Relaxed surfaces of LaNb4O6 (P4/mmm)

Miller indices refer to the conventional cell with roughly a = 4.2 Å, c = 8.0 Å. A slab's termination, or an adsorbate's site, needn't be the most stable one. Unless it was free, the lattice is the bulk crystal's, which may come from another functional.

A (001) slab (4 La, 16 Nb and 24 O atoms), relaxed in r2SCAN with the first 16 atoms held:
44
Lattice="4.1907 0 0 0 8.3813 0 0 0 31.5626" pbc="T T F"
Nb 2.095 2.095 13.745
Nb 2.095 6.286 13.745
O 2.095 0 13.968
O 0 2.095 13.968
O 2.095 4.191 13.968
O 0 6.286 13.968
La 0 0 15.781
O 2.095 2.095 15.781
La 0 4.191 15.781
O 2.095 6.286 15.781
O 2.095 0 17.595
O 0 2.095 17.595
O 2.095 4.191 17.595
O 0 6.286 17.595
Nb 2.095 2.095 17.818
Nb 2.095 6.286 17.818
O 2.095 7.04 7.689
La 0 8.093 8.067
O 0 1.985 9.644
O 2.095 4.226 9.686
Nb 2.095 6.296 9.75
O 0 6.379 9.696
O 2.095 0.05 9.766
Nb 2.095 2.212 9.756
Nb 0 2.092 11.762
O 0 4.188 11.777
Nb 2.095 4.152 11.784
Nb 0 6.278 11.797
O 0 8.377 11.784
Nb 2.095 8.378 11.808
Nb 0 2.087 19.766
O 0 4.186 19.778
Nb 2.095 4.187 19.755
Nb 0 6.283 19.801
Nb 2.095 8.343 19.778
O 0 8.379 19.785
Nb 2.095 2.105 21.813
O 2.095 4.24 21.797
Nb 2.095 6.403 21.806
O 2.095 0.036 21.877
O 0 2.189 21.866
O 0 6.176 21.919
La 0 3.902 23.496
O 2.095 2.849 23.873

A (001) slab (2 La, 8 Nb and 12 O atoms), relaxed in r2SCAN with the first 11 atoms held:
22
Lattice="4.1907 0 0 0 4.1907 0 0 0 29.749" pbc="T T F"
O 0 0 11.801
Nb 2.095 0 11.801
Nb 0 2.095 11.801
Nb 2.095 2.095 13.745
O 2.095 0 13.968
O 0 2.095 13.968
La 0 0 15.781
O 2.095 2.095 15.781
O 2.095 0 17.595
O 0 2.095 17.595
Nb 2.095 2.095 17.818
O 2.095 2.095 7.718
La 0 0 8.227
O 2.095 0 9.61
O 0 2.095 9.61
Nb 2.095 2.095 9.809
O 0 0 19.722
Nb 2.095 0 19.802
Nb 0 2.095 19.802
Nb 2.095 2.095 21.738
O 2.095 0 21.837
O 0 2.095 21.837

A (100) slab (3 La, 12 Nb and 18 O atoms), relaxed in r2SCAN with the first 11 atoms held:
33
Lattice="4.1907 0 0 0 7.9613 0 0 0 26.1166" pbc="T T F"
La 0 0 12.011
O 2.095 1.814 12.011
O 0 3.981 12.011
Nb 2.095 3.981 12.011
O 2.095 6.148 12.011
O 2.095 0 14.106
O 0 1.814 14.106
Nb 2.095 2.036 14.106
Nb 0 3.981 14.106
Nb 2.095 5.925 14.106
O 0 6.148 14.106
O 0 3.981 7.736
O 2.095 1.794 7.822
Nb 2.095 3.981 7.84
O 2.095 6.167 7.822
La 0 0 8.222
Nb 2.095 2.088 9.846
Nb 0 3.981 9.822
Nb 2.095 5.873 9.846
O 2.095 0 9.861
O 0 1.811 9.943
O 0 6.15 9.943
O 2.095 1.88 16.227
O 0 3.981 16.223
O 2.095 6.081 16.227
Nb 2.095 3.981 16.281
La 0 0 16.582
O 2.095 0 18.014
Nb 0 3.981 18.242
Nb 2.095 2.078 18.255
Nb 2.095 5.884 18.255
O 0 1.888 18.41
O 0 6.074 18.41
